Relaxed structures: F-43m CdTe(100) on P21/c TaON(11-1)

4 cells of CdTe(100) on 2 of TaON(11-1), with [010] along [101]; the film is strained by +0.7% and −3.3% in the plane and +2.0% along its normal. The learned potential PET-MAD placed the film on the substrate, for up to three pairs of terminations. DFT then relaxed up to 6 Å on each side of the interface, with the rest of the substrate held and the rest of the film rigid, and the same atoms of each slab alone.

The interface (28 Cd, 48 N, 48 O, 48 Ta and 28 Te atoms), relaxed in r2SCAN+rVV10:
200
Lattice="6.5438 0 0 -0.3362 12.6887 0 0 0 53.76" pbc="T T F"
O 4.089 2.143 6.775
O 0.649 8.487 6.775
N 1.186 1.317 7.073
N 5.754 4.385 7.117
N 4.29 7.661 7.073
N 2.314 10.729 7.117
O 5.665 0.135 7.532
Ta 5.869 2.36 7.542
O 2.225 6.479 7.532
Ta 2.429 8.705 7.542
O 2.901 4.214 7.824
Ta 4.271 5.789 7.785
O 6.005 10.558 7.824
Ta 0.831 12.133 7.785
Ta 2.66 2.187 8.12
Ta 0.931 5.063 8.089
Ta 5.764 8.532 8.12
Ta 4.035 11.407 8.089
N 3.007 0.143 8.555
N 6.111 6.487 8.555
N 0.81 3.153 8.792
N 3.914 9.498 8.792
O 4.774 2.341 9.141
O 1.334 8.686 9.141
O 3.967 6.031 9.716
O 0.528 12.375 9.716
N 1.282 5.365 10.106
N 4.386 11.709 10.106
N 2.562 2.02 10.291
N 5.666 8.365 10.291
Ta 5.969 6.264 10.596
Ta 2.529 12.609 10.596
Ta 1.175 3.397 10.837
O 5.7 4.272 10.806
Ta 4.279 9.741 10.837
O 2.26 10.617 10.806
O 6.407 1.862 11.148
Ta 4.399 2.723 11.063
O 2.967 8.206 11.148
Ta 0.959 9.067 11.063
Ta 2.67 6.247 11.335
Ta 5.774 12.591 11.335
N 3.019 4.136 11.591
N 6.123 10.48 11.591
N 4.255 0.787 11.819
N 0.815 7.132 11.819
O 1.554 0.071 12.15
O 4.658 6.415 12.15
O 0.877 3.72 12.823
O 3.981 10.065 12.823
N 4.733 3.007 13.157
N 1.293 9.351 13.157
N 2.523 6.002 13.387
N 5.626 12.346 13.387
Ta 2.867 3.895 13.644
Ta 5.971 10.239 13.644
Ta 4.587 1.079 13.918
O 2.597 1.918 13.875
Ta 1.147 7.424 13.918
O 5.701 8.262 13.875
Ta 1.284 0.358 14.12
Ta 4.388 6.702 14.12
O 6.378 5.863 14.163
O 2.938 12.207 14.163
Ta 6.108 3.886 14.394
Ta 2.668 10.23 14.394
N 6.453 1.779 14.651
N 3.013 8.124 14.651
N 4.243 4.774 14.881
N 0.803 11.119 14.881
O 1.554 4.061 15.215
O 4.658 10.405 15.215
O 4.317 1.366 15.888
O 0.877 7.71 15.888
N 1.629 0.652 16.222
N 4.733 6.997 16.222
N 5.963 3.648 16.452
N 2.523 9.992 16.452
Ta 6.307 1.541 16.709
Ta 2.867 7.885 16.709
O 2.597 5.908 16.94
O 5.701 12.252 16.94
Ta 4.587 5.069 16.983
Ta 1.147 11.414 16.983
O 3.274 3.509 17.228
Ta 1.284 4.348 17.185
O -0.166 9.853 17.228
Ta 4.388 10.692 17.185
Ta 3.004 1.532 17.459
Ta 6.108 7.876 17.459
N -0.091 5.769 17.715
N 3.013 12.114 17.715
N 1.139 2.42 17.946
N 4.243 8.765 17.946
O 4.994 1.707 18.28
O 1.554 8.051 18.28
O 4.317 5.356 18.953
O 0.877 11.701 18.953
N 1.621 4.651 19.276
N 4.728 10.993 19.28
N 2.855 1.279 19.515
N 5.959 7.633 19.52
Ta 6.305 5.531 19.76
Ta 2.871 11.872 19.759
Ta 1.472 2.709 20.023
O 6.008 3.565 19.956
O 2.579 9.913 19.974
Ta 4.576 9.051 20.055
O 0.166 1.15 20.29
Ta 4.699 2.018 20.264
O 3.278 7.501 20.297
Ta 1.272 8.375 20.278
Ta 3.014 5.505 20.511
Ta 6.11 11.848 20.515
N 3.316 3.41 20.783
N -0.123 9.757 20.793
N 4.585 0.048 21.02
N 1.156 6.411 20.997
O 5.005 5.725 21.369
O 1.573 12.065 21.38
O 1.119 3.071 21.943
O 4.24 9.394 22.008
N 5.031 2.277 22.301
N 1.629 8.643 22.341
N 2.865 5.26 22.543
N 5.975 11.614 22.558
Ta 3.184 3.235 22.936
Ta -0.247 9.568 22.943
Ta 4.925 0.332 23.015
Ta 1.476 6.691 22.979
O 2.932 1.211 23.186
O 6.077 7.525 23.213
Ta 4.718 5.948 23.318
Ta 1.278 12.335 23.294
O 0.193 5.237 23.448
Ta -0.065 3.073 23.504
O 3.304 11.657 23.64
Ta 3.119 9.35 23.678
N 0.136 1.067 23.89
N 3.235 7.338 23.924
N 4.663 4.074 24.032
N 1.237 10.446 24.072
O 1.755 3.316 24.32
O 4.96 9.612 24.335
Cd 1.028 10.568 26.424
Cd 1.622 4.156 26.5
Te 6.164 5.962 26.795
Te 3.076 8.888 26.911
Te 5.827 12.476 27.043
Te 3.48 2.33 27.1
Cd 1.296 7.397 28.606
Cd 1.533 1.064 28.717
Cd 4.766 4.275 28.68
Cd 4.525 10.616 28.689
Te 6.418 2.687 30.333
Te 3.021 5.854 30.259
Te 6.224 9.004 30.281
Te 2.854 12.156 30.348
Cd 4.802 1.077 31.995
Cd 1.446 4.249 31.995
Cd 4.633 7.421 31.995
Cd 1.278 10.593 31.995
Te 3.124 2.663 33.624
Te 6.312 5.835 33.624
Te 2.956 9.007 33.624
Te 6.144 12.179 33.624
Cd 1.53 1.077 35.322
Cd 4.718 4.249 35.322
Cd 1.362 7.421 35.322
Cd 4.549 10.593 35.322
Te 6.396 2.663 36.951
Te 3.04 5.835 36.951
Te 6.228 9.007 36.951
Te 2.872 12.179 36.951
Cd 4.802 1.077 38.649
Cd 1.446 4.249 38.649
Cd 4.633 7.421 38.649
Cd 1.278 10.593 38.649
Te 3.124 2.663 40.279
Te 6.312 5.835 40.279
Te 2.956 9.007 40.279
Te 6.144 12.179 40.279
Cd 1.53 1.077 41.977
Cd 4.718 4.249 41.977
Cd 1.362 7.421 41.977
Cd 4.549 10.593 41.977
Te 6.4 2.645 43.598
Te 3.027 5.848 43.597
Te 6.232 8.989 43.598
Te 2.859 12.192 43.597
Cd 4.794 1.076 45.317
Cd 1.438 4.25 45.298
Cd 4.626 7.421 45.317
Cd 1.27 10.594 45.298
Cd 1.524 1.085 47.038
Te 3.373 2.941 46.979
Te 6.059 5.567 46.982
Cd 1.356 7.429 47.038
Te 3.205 9.285 46.979
Te 5.891 11.911 46.982

The strained slab of F-43m CdTe(100) alone (28 Cd and 28 Te atoms), relaxed in r2SCAN+rVV10:
56
Lattice="6.5438 0 0 -0.3362 12.6887 0 0 0 33.6" pbc="T T F"
Cd 1.496 4.215 6.729
Cd 1.329 10.56 6.729
Te 3.401 2.398 6.757
Te 6.145 6.041 6.765
Te 3.233 8.742 6.757
Te 5.977 12.386 6.766
Cd 1.592 1.048 8.514
Cd 4.775 4.217 8.482
Cd 1.423 7.392 8.514
Cd 4.606 10.561 8.482
Te 6.456 2.646 10.141
Te 3.092 5.788 10.142
Te 6.287 8.991 10.141
Te 2.924 12.132 10.142
Cd 4.853 1.05 11.829
Cd 1.497 4.222 11.829
Cd 4.685 7.394 11.829
Cd 1.329 10.566 11.829
Te 3.175 2.636 13.458
Te 6.363 5.808 13.458
Te 3.007 8.98 13.458
Te 6.195 12.152 13.458
Cd 1.581 1.05 15.156
Cd 4.769 4.222 15.156
Cd 1.413 7.394 15.156
Cd 4.601 10.566 15.156
Te 6.447 2.636 16.785
Te 3.091 5.808 16.785
Te 6.279 8.98 16.785
Te 2.923 12.152 16.785
Cd 4.853 1.05 18.483
Cd 1.497 4.222 18.483
Cd 4.685 7.394 18.483
Cd 1.329 10.566 18.483
Te 3.175 2.636 20.113
Te 6.363 5.808 20.113
Te 3.007 8.98 20.113
Te 6.195 12.152 20.113
Cd 1.581 1.05 21.811
Cd 4.769 4.222 21.811
Cd 1.413 7.394 21.811
Cd 4.601 10.566 21.811
Te 6.451 2.618 23.431
Te 3.079 5.82 23.431
Te 6.283 8.962 23.431
Te 2.91 12.165 23.431
Cd 1.49 4.222 25.131
Cd 1.321 10.567 25.131
Cd 4.845 1.049 25.151
Cd 4.678 7.394 25.151
Te 3.424 2.913 26.813
Te 6.11 5.54 26.816
Te 3.256 9.258 26.813
Te 5.942 11.884 26.816
Cd 1.575 1.058 26.872
Cd 1.407 7.402 26.872

The interface (28 Cd, 48 N, 48 O, 48 Ta and 28 Te atoms), relaxed in r2SCAN+rVV10:
200
Lattice="6.5438 0 0 -0.3362 12.6887 0 0 0 56" pbc="T T F"
O 4.089 2.143 7.13
O 0.649 8.487 7.13
N 1.186 1.317 7.428
N 4.29 7.661 7.428
N 5.754 4.385 7.472
N 2.314 10.729 7.472
O 5.665 0.135 7.886
Ta 5.869 2.36 7.897
O 2.225 6.479 7.886
Ta 2.429 8.705 7.897
Ta 4.271 5.789 8.14
Ta 0.831 12.133 8.14
O 2.901 4.214 8.179
O 6.005 10.558 8.179
Ta 0.931 5.063 8.443
Ta 4.035 11.407 8.443
Ta 2.66 2.187 8.475
Ta 5.764 8.532 8.475
N 3.007 0.143 8.909
N 6.111 6.487 8.909
N 0.81 3.153 9.147
N 3.914 9.498 9.147
O 4.774 2.341 9.495
O 1.334 8.686 9.495
O 3.967 6.031 10.071
O 0.528 12.375 10.071
N 1.282 5.365 10.46
N 4.386 11.709 10.46
N 2.562 2.02 10.645
N 5.666 8.365 10.645
Ta 5.969 6.264 10.95
Ta 2.529 12.609 10.95
Ta 1.175 3.397 11.191
O 5.7 4.272 11.16
Ta 4.279 9.741 11.191
O 2.26 10.617 11.16
Ta 4.399 2.723 11.417
Ta 0.959 9.067 11.417
O 6.407 1.862 11.503
O 2.967 8.206 11.503
Ta 2.67 6.247 11.69
Ta 5.774 12.591 11.69
N 3.019 4.136 11.946
N 6.123 10.48 11.946
N 4.255 0.787 12.173
N 0.815 7.132 12.173
O 1.554 0.071 12.505
O 4.658 6.415 12.505
O 0.877 3.72 13.177
O 3.981 10.065 13.177
N 4.733 3.007 13.511
N 1.293 9.351 13.511
N 2.523 6.002 13.742
N 5.626 12.346 13.742
Ta 2.867 3.895 13.999
Ta 5.971 10.239 13.999
O 2.597 1.918 14.229
O 5.701 8.262 14.229
Ta 4.587 1.079 14.272
Ta 1.147 7.424 14.272
Ta 1.284 0.358 14.474
O 6.378 5.863 14.517
Ta 4.388 6.702 14.474
O 2.938 12.207 14.517
Ta 6.108 3.886 14.748
Ta 2.668 10.23 14.748
N 6.453 1.779 15.005
N 3.013 8.124 15.005
N 4.243 4.774 15.235
N 0.803 11.119 15.235
O 1.554 4.061 15.569
O 4.658 10.405 15.569
O 4.317 1.366 16.242
O 0.877 7.71 16.242
N 1.629 0.652 16.576
N 4.733 6.997 16.576
N 5.963 3.648 16.807
N 2.523 9.992 16.807
Ta 6.307 1.541 17.064
Ta 2.867 7.885 17.064
Ta 4.587 5.069 17.337
O 2.597 5.908 17.294
Ta 1.147 11.414 17.337
O 5.701 12.252 17.294
Ta 1.284 4.348 17.539
Ta 4.388 10.692 17.539
O 3.274 3.509 17.582
O -0.166 9.853 17.582
Ta 3.004 1.532 17.813
Ta 6.108 7.876 17.813
N -0.091 5.769 18.07
N 3.013 12.114 18.07
N 1.139 2.42 18.3
N 4.243 8.765 18.3
O 4.994 1.707 18.634
O 1.554 8.051 18.634
O 4.317 5.356 19.307
O 0.877 11.701 19.307
N 1.623 4.624 19.624
N 4.747 11.004 19.65
N 2.855 1.293 19.869
N 5.96 7.654 19.876
Ta 6.306 5.533 20.113
Ta 2.88 11.872 20.117
O 6.019 3.564 20.34
O 2.592 9.905 20.324
Ta 1.468 2.705 20.406
Ta 4.586 9.064 20.395
O 0.166 1.152 20.645
Ta 4.693 2.025 20.606
Ta 1.281 8.35 20.625
O 3.28 7.511 20.657
Ta 2.979 5.509 20.854
Ta 6.139 11.867 20.896
N 3.283 3.402 21.188
N -0.098 9.781 21.179
N 1.141 6.396 21.329
N 4.594 0.079 21.374
O 4.944 5.687 21.671
O 1.613 12.052 21.71
O 1.138 2.972 22.384
O 4.271 9.472 22.353
N 5.024 2.341 22.65
N 1.678 8.577 22.684
N 2.824 5.269 22.916
N 6.064 11.772 23.011
Ta 3.13 3.23 23.325
O 6.002 7.544 23.285
Ta -0.214 9.509 23.259
Ta 4.894 0.383 23.396
Ta 1.496 6.711 23.441
Ta 4.678 5.981 23.595
O 2.946 1.175 23.694
O 0.11 5.206 23.657
Ta 1.432 12.148 23.706
Ta 6.356 3.221 23.893
O 3.393 11.57 23.933
Ta 3.152 9.341 23.975
N 3.368 7.384 24.276
N 1.338 10.337 24.336
N 4.561 4.14 24.472
N 6.012 1.418 24.737
O 5.058 9.605 24.704
O 1.683 3.237 24.79
Te 0.332 0.18 26.132
Te 0.902 6.933 26.145
Cd 4.472 10.665 26.734
Cd 1.964 2.534 26.93
Cd 2.103 9.352 27.064
Cd 5.173 5.96 27.309
Te 3.723 0.837 28.324
Te 0.167 3.935 28.592
Te 0.075 10.429 28.694
Te 3.372 7.278 28.841
Cd 1.805 12.131 30.229
Cd 5.11 2.312 30.288
Cd 1.773 5.503 30.314
Cd 5.107 8.796 30.384
Te 0.358 0.853 31.924
Te 3.546 4.025 31.924
Te 0.19 7.197 31.924
Te 3.378 10.37 31.924
Cd 1.952 2.439 33.622
Cd 5.14 5.612 33.622
Cd 1.784 8.784 33.622
Cd 4.972 11.956 33.622
Te 3.63 0.853 35.251
Te 0.274 4.025 35.251
Te 3.462 7.197 35.251
Te 0.106 10.37 35.251
Cd 5.224 2.439 36.949
Cd 1.868 5.612 36.949
Cd 5.056 8.784 36.949
Cd 1.7 11.956 36.949
Te 0.358 0.853 38.579
Te 3.546 4.025 38.579
Te 0.19 7.197 38.579
Te 3.378 10.37 38.579
Cd 1.952 2.439 40.277
Cd 5.14 5.612 40.277
Cd 1.784 8.784 40.277
Cd 4.972 11.956 40.277
Te 3.63 0.853 41.906
Te 0.274 4.025 41.906
Te 3.462 7.197 41.906
Te 0.106 10.37 41.906
Cd 5.203 2.426 43.599
Cd 1.883 5.631 43.599
Cd 5.035 8.771 43.599
Cd 1.715 11.976 43.599
Te 0.362 0.861 45.234
Te 0.194 7.205 45.234
Te 3.547 4.037 45.253
Te 3.379 10.381 45.253
Cd 1.53 2.879 46.83
Cd 5.575 5.203 46.836
Cd 1.362 9.224 46.83
Cd 5.407 11.547 46.836
Te 0.232 3.982 48.9
Te 0.064 10.326 48.9

The strained slab of F-43m CdTe(100) alone (28 Cd and 28 Te atoms), relaxed in r2SCAN+rVV10:
56
Lattice="6.5438 0 0 -0.3362 12.6887 0 0 0 38.4" pbc="T T F"
Te 0.259 0.993 7.242
Te 0.097 7.321 7.242
Cd 1.446 2.187 9.319
Cd 5.414 6.17 9.321
Cd 1.274 8.528 9.318
Cd 5.25 12.518 9.32
Te 3.518 1.006 10.852
Te 0.16 4.176 10.875
Te 3.348 7.351 10.852
Te -0.007 10.52 10.873
Cd 5.1 2.597 12.568
Cd 1.776 5.748 12.566
Cd 4.932 8.942 12.568
Cd 1.608 12.092 12.566
Te 0.248 0.999 14.187
Te 3.436 4.171 14.187
Te 0.08 7.343 14.187
Te 3.268 10.515 14.187
Cd 1.842 2.585 15.885
Cd 5.03 5.757 15.885
Cd 1.674 8.929 15.885
Cd 4.862 12.102 15.885
Te 3.52 0.999 17.514
Te 0.164 4.171 17.514
Te 3.352 7.343 17.514
Te -0.004 10.515 17.514
Cd 5.114 2.585 19.212
Cd 1.758 5.757 19.212
Cd 4.946 8.929 19.212
Cd 1.59 12.102 19.212
Te 0.248 0.999 20.841
Te 3.436 4.171 20.841
Te 0.08 7.343 20.841
Te 3.268 10.515 20.841
Cd 1.842 2.585 22.539
Cd 5.03 5.757 22.539
Cd 1.674 8.929 22.539
Cd 4.862 12.102 22.539
Te 3.52 0.999 24.169
Te 0.164 4.171 24.169
Te 3.352 7.343 24.169
Te -0.004 10.515 24.169
Cd 5.093 2.572 25.862
Cd 1.773 5.777 25.861
Cd 4.925 8.916 25.862
Cd 1.605 12.121 25.861
Te 0.253 1.007 27.497
Te 3.438 4.182 27.516
Te 0.084 7.351 27.497
Te 3.27 10.527 27.516
Cd 1.42 3.025 29.092
Cd 5.465 5.349 29.099
Cd 1.252 9.369 29.092
Cd 5.297 11.693 29.099
Te 0.122 4.128 31.163
Te -0.046 10.472 31.163
